Relaxed crystal structures

Cu2ZrBr6 (R-3), relaxed in r2SCAN+rVV10:
{"group": "R-3", "cell": {"a": 6.664, "c": 18.808}, "sites": [["Cu", "6c", 0, 0, 0.2588], ["Zr", "3a", 0, 0, 0], ["Br", "18f", 0.0169, 0.3287, 0.0829]]}

ZrNBr (Pmmn), relaxed in r2SCAN+rVV10:
{"group": "Pmmn", "origin": 1, "cell": {"a": 4.105, "b": 3.612, "c": 8.714}, "sites": [["Zr", "2b", 0, 0.5, 0.1016], ["N", "2a", 0, 0, 0.9681], ["Br", "2a", 0, 0, 0.341]]}

Hf2ZrN3I3 (Pmmn), relaxed in r2SCAN+rVV10:
{"group": "Pmmn", "origin": 1, "cell": {"a": 4.097, "b": 11.146, "c": 9.447}, "sites": [["Zr", "2b", 0, 0.5, 0.088], ["Hf", "4e", 0, 0.1673, 0.0894], ["N", "2a", 0, 0, 0.9765], ["N", "4e", 0, 0.3323, 0.9721], ["I", "2a", 0, 0, 0.3307], ["I", "4e", 0, 0.3323, 0.3316]]}

ThZrN2I2 (Pmmn), relaxed in r2SCAN+rVV10:
{"group": "Pmmn", "origin": 1, "cell": {"a": 4.098, "b": 3.927, "c": 18.919}, "sites": [["Zr", "2b", 0, 0.5, 0.0436], ["N", "2a", 0, 0, 0.9897], ["I", "2a", 0, 0, 0.1637], ["Th", "2a", 0, 0, 0.4377], ["N", "2b", 0, 0.5, 0.5018], ["I", "2a", 0, 0, 0.6695]]}

Th2ZrN3Br3 (Pmmn), relaxed in r2SCAN+rVV10:
{"group": "Pmmn", "origin": 1, "cell": {"a": 4.06, "b": 3.908, "c": 25.031}, "sites": [["Zr", "2b", 0, 0.5, 0.034], ["N", "2a", 0, 0, 0.9917], ["Br", "2a", 0, 0, 0.1152], ["Br", "2a", 0, 0, 0.7805], ["Th", "2a", 0, 0, 0.2892], ["Th", "2a", 0, 0, 0.6156], ["Br", "2a", 0, 0, 0.4528], ["N", "2b", 0, 0.5, 0.3378], ["N", "2b", 0, 0.5, 0.6643]]}

ZnZrNI3 (Pmmn), relaxed in r2SCAN+rVV10:
{"group": "Pmmn", "origin": 1, "cell": {"a": 4.083, "b": 3.885, "c": 22.386}, "sites": [["Zr", "2b", 0, 0.5, 0.0374], ["N", "2a", 0, 0, 0.9912], ["I", "2a", 0, 0, 0.1393], ["I", "2a", 0, 0, 0.7192], ["Zn", "2b", 0, 0.5, 0.6426], ["I", "2a", 0, 0, 0.4301]]}

CaZrNI3 (P21/c), relaxed in r2SCAN+rVV10:
{"group": "P2_1/c", "cell": {"a": 24.249, "b": 4.198, "c": 7.512, "beta": 90.52}, "sites": [["Zr", "4e", 0.0343, 0.2511, 0.6262], ["N", "4e", 0.9904, 0.2484, 0.8747], ["I", "4e", 0.1287, 0.3486, 0.879], ["I", "4e", 0.2741, -0.0057, 0.6718], ["Ca", "4e", 0.351, 0.0033, 1.0038], ["I", "4e", 0.4279, -0.002, 0.3357]]}
